Relaxed point defects in BeTe (P63mc)

Each is one defect in a periodic cell, named by the atoms that it adds and removes. Nearby atoms may have rearranged, and its site needn't be the most stable one. Unless it was free, the lattice is the bulk crystal's, which may come from another functional.

Sb in place of one Te atom (Be56SbTe55, charge -1), relaxed in r2SCAN+rVV10:
112
Lattice="0 -13.7836 0 -13.9264 3.4459 0 -5.9685 -3.4459 -13.0635" pbc="T T T"
Be -11.934 -13.783 -13.056
Be -13.925 -10.339 -13.057
Be -9.946 -10.341 -13.058
Be -5.969 -10.343 -13.056
Be -15.916 -6.892 -13.055
Be -11.933 -6.887 -13.057
Be -13.931 -3.44 -13.056
Be -15.925 -13.776 -13.048
Be -7.956 -13.795 -13.048
Be -17.903 -10.349 -13.048
Be -7.946 -6.887 -13.047
Be -17.917 -3.441 -13.047
Be -9.937 -3.439 -13.049
Be -5.969 -3.447 -13.004
Te -15.915 -13.783 -10.618
Te -11.929 -13.787 -10.621
Te -7.952 -13.776 -10.618
Te -17.904 -10.333 -10.619
Te -13.925 -10.339 -10.622
Te -9.951 -10.337 -10.624
Te -5.968 -10.335 -10.623
Te -15.911 -6.889 -10.621
Te -11.936 -6.887 -10.621
Te -7.965 -6.892 -10.617
Te -17.903 -3.448 -10.617
Te -13.932 -3.44 -10.622
Te -9.948 -3.45 -10.619
Sb -5.965 -3.442 -10.623
Be -5.965 -14.982 -9.819
Be -9.931 -14.937 -9.811
Be -15.923 -11.49 -9.808
Be -11.935 -11.49 -9.807
Be -7.961 -11.492 -9.81
Be -17.899 -8.047 -9.813
Be -13.923 -8.041 -9.807
Be -9.938 -8.04 -9.81
Be -5.97 -8.031 -9.81
Be -15.926 -4.591 -9.812
Be -11.935 -4.579 -9.812
Be -7.909 -4.567 -9.821
Be -17.95 -1.123 -9.818
Be -13.929 -1.135 -9.812
Te -3.976 -11.484 -7.351
Te -5.967 -14.931 -7.343
Te -15.921 -11.486 -7.346
Te -11.936 -11.488 -7.349
Te -7.961 -11.486 -7.347
Te -13.927 -8.043 -7.349
Te -9.946 -8.038 -7.347
Te -5.969 -8.036 -7.345
Te -15.918 -4.595 -7.35
Te -11.937 -4.594 -7.349
Te -7.963 -4.598 -7.344
Te -3.976 -4.594 -7.342
Te -9.941 -1.151 -7.346
Te -13.922 -1.148 -7.349
Be -7.946 -13.787 -6.523
Be -3.994 -13.785 -6.523
Be -13.933 -10.342 -6.521
Be -9.948 -10.335 -6.524
Be -5.97 -10.333 -6.53
Be -15.918 -6.888 -6.524
Be -11.939 -6.889 -6.527
Be -7.96 -6.878 -6.522
Be -3.98 -6.877 -6.525
Be -9.939 -3.452 -6.523
Be -13.929 -3.445 -6.528
Be -5.972 -3.446 -6.533
Be -15.925 -0.007 -6.524
Be -11.931 -0.004 -6.524
Te -3.98 -13.786 -4.087
Te -13.926 -10.338 -4.087
Te -9.944 -10.339 -4.089
Te -5.968 -10.34 -4.091
Te -1.988 -10.339 -4.089
Te -11.935 -6.89 -4.092
Te -7.958 -6.894 -4.084
Te -3.981 -6.895 -4.087
Te -1.989 -3.452 -4.089
Te -13.927 -3.444 -4.09
Te -9.946 -3.448 -4.085
Te -5.969 -3.447 -4.087
Te -11.937 -0.005 -4.087
Te -7.958 0 -4.085
Be -5.969 -12.636 -3.265
Be -1.998 -12.634 -3.258
Be -11.932 -9.186 -3.259
Be -7.957 -9.189 -3.265
Be -3.98 -9.189 -3.266
Be -13.927 -5.741 -3.267
Be -9.948 -5.743 -3.264
Be -5.97 -5.741 -3.268
Be -1.995 -5.745 -3.264
Be -11.937 -2.3 -3.263
Be -7.957 -2.298 -3.267
Be -3.981 -2.3 -3.266
Be -13.931 1.141 -3.259
Be -9.95 1.147 -3.265
Te -1.988 -12.634 -0.822
Te -11.94 -9.189 -0.821
Te -7.958 -9.191 -0.815
Te -3.976 -9.191 -0.816
Te -13.925 -5.747 -0.817
Te -9.947 -5.743 -0.812
Te -5.967 -5.741 -0.815
Te -1.99 -5.742 -0.811
Te -11.938 -2.297 -0.811
Te -7.959 -2.295 -0.814
Te -3.975 -2.296 -0.814
Te -13.927 1.149 -0.824
Te -5.967 1.148 -0.813
Te -9.953 1.152 -0.816

Sb in place of one Te atom (Be56SbTe55, atomic moments summing to 0.6 μB), relaxed in r2SCAN+rVV10:
112
Lattice="0 -13.7836 0 -13.9264 3.4459 0 -5.9685 -3.4459 -13.0635" pbc="T T T"
Be -15.931 -13.779 -13.056
Be -11.94 -13.783 -13.058
Be -7.963 -13.784 -13.059
Be -17.918 -10.346 -13.058
Be -13.931 -10.341 -13.061
Be -5.969 -10.336 -13.058
Be -15.918 -6.892 -13.06
Be -11.933 -6.886 -13.062
Be -17.911 -3.444 -13.057
Be -13.927 -3.441 -13.06
Be -5.976 -3.446 -13.044
Sb -5.911 -3.415 -10.66
Te -15.937 -13.787 -10.625
Te -11.94 -13.769 -10.623
Te -7.975 -13.761 -10.627
Te -17.923 -10.361 -10.626
Te -13.934 -10.336 -10.626
Te -9.945 -10.315 -10.627
Te -5.968 -10.33 -10.621
Te -15.907 -6.912 -10.626
Te -11.92 -6.875 -10.625
Te -7.923 -6.861 -10.626
Te -17.879 -3.464 -10.623
Te -13.918 -3.44 -10.624
Te -9.912 -3.432 -10.631
Be -6.03 -14.953 -9.789
Be -9.951 -14.924 -9.8
Be -15.935 -11.496 -9.801
Be -11.942 -11.475 -9.803
Be -7.967 -11.48 -9.807
Be -17.915 -8.057 -9.805
Be -13.917 -8.042 -9.803
Be -9.937 -8.023 -9.801
Be -5.952 -8.039 -9.797
Be -15.91 -4.616 -9.804
Be -11.927 -4.581 -9.804
Be -7.948 -4.58 -9.764
Be -17.955 -1.177 -9.792
Be -13.94 -1.142 -9.807
Te -11.934 -11.481 -7.353
Te -7.958 -11.48 -7.353
Te -3.976 -11.482 -7.352
Te -13.919 -8.036 -7.353
Te -9.938 -8.029 -7.351
Te -15.907 -4.59 -7.355
Te -11.929 -4.587 -7.358
Te -13.923 -1.145 -7.357
Te -5.978 -14.924 -7.338
Te -15.923 -11.484 -7.348
Te -5.96 -8.043 -7.345
Te -7.951 -4.588 -7.337
Te -3.972 -4.602 -7.34
Te -9.944 -1.143 -7.348
Be -7.954 -13.774 -6.519
Be -3.987 -13.778 -6.525
Be -13.929 -10.335 -6.53
Be -9.943 -10.33 -6.528
Be -5.966 -10.336 -6.524
Be -15.91 -6.883 -6.531
Be -11.931 -6.881 -6.53
Be -7.944 -6.886 -6.52
Be -3.971 -6.884 -6.52
Be -13.92 -3.436 -6.528
Be -9.942 -3.435 -6.522
Be -5.95 -3.435 -6.523
Be -15.915 0.001 -6.527
Be -11.933 0.006 -6.529
Te -3.977 -13.783 -4.094
Te -13.928 -10.337 -4.1
Te -9.947 -10.336 -4.096
Te -5.968 -10.34 -4.089
Te -1.99 -10.337 -4.099
Te -11.935 -6.889 -4.098
Te -7.957 -6.892 -4.088
Te -3.978 -6.895 -4.089
Te -13.927 -3.442 -4.094
Te -9.943 -3.446 -4.09
Te -5.965 -3.445 -4.09
Te -1.989 -3.446 -4.097
Te -11.935 0.001 -4.097
Te -7.962 0.003 -4.087
Be -5.967 -12.636 -3.272
Be -1.993 -12.628 -3.269
Be -11.937 -9.185 -3.275
Be -7.959 -9.19 -3.272
Be -3.979 -9.187 -3.271
Be -13.928 -5.74 -3.278
Be -9.949 -5.743 -3.269
Be -5.967 -5.741 -3.271
Be -1.992 -5.738 -3.271
Be -11.936 -2.294 -3.273
Be -7.955 -2.294 -3.271
Be -3.976 -2.293 -3.271
Be -13.926 1.146 -3.275
Be -9.95 1.153 -3.268
Te -1.99 -12.625 -0.829
Te -11.938 -9.186 -0.833
Te -7.962 -9.192 -0.82
Te -3.985 -9.184 -0.819
Te -13.932 -5.737 -0.826
Te -9.954 -5.744 -0.814
Te -5.972 -5.739 -0.818
Te -1.989 -5.736 -0.816
Te -11.938 -2.297 -0.82
Te -7.958 -2.295 -0.818
Te -3.972 -2.293 -0.818
Te -13.919 1.151 -0.837
Te -9.951 1.153 -0.816
Te -5.966 1.15 -0.819
Be -3.98 -6.887 0
Be -1.975 -3.434 -0.002
Be -3.967 0.007 -0.003
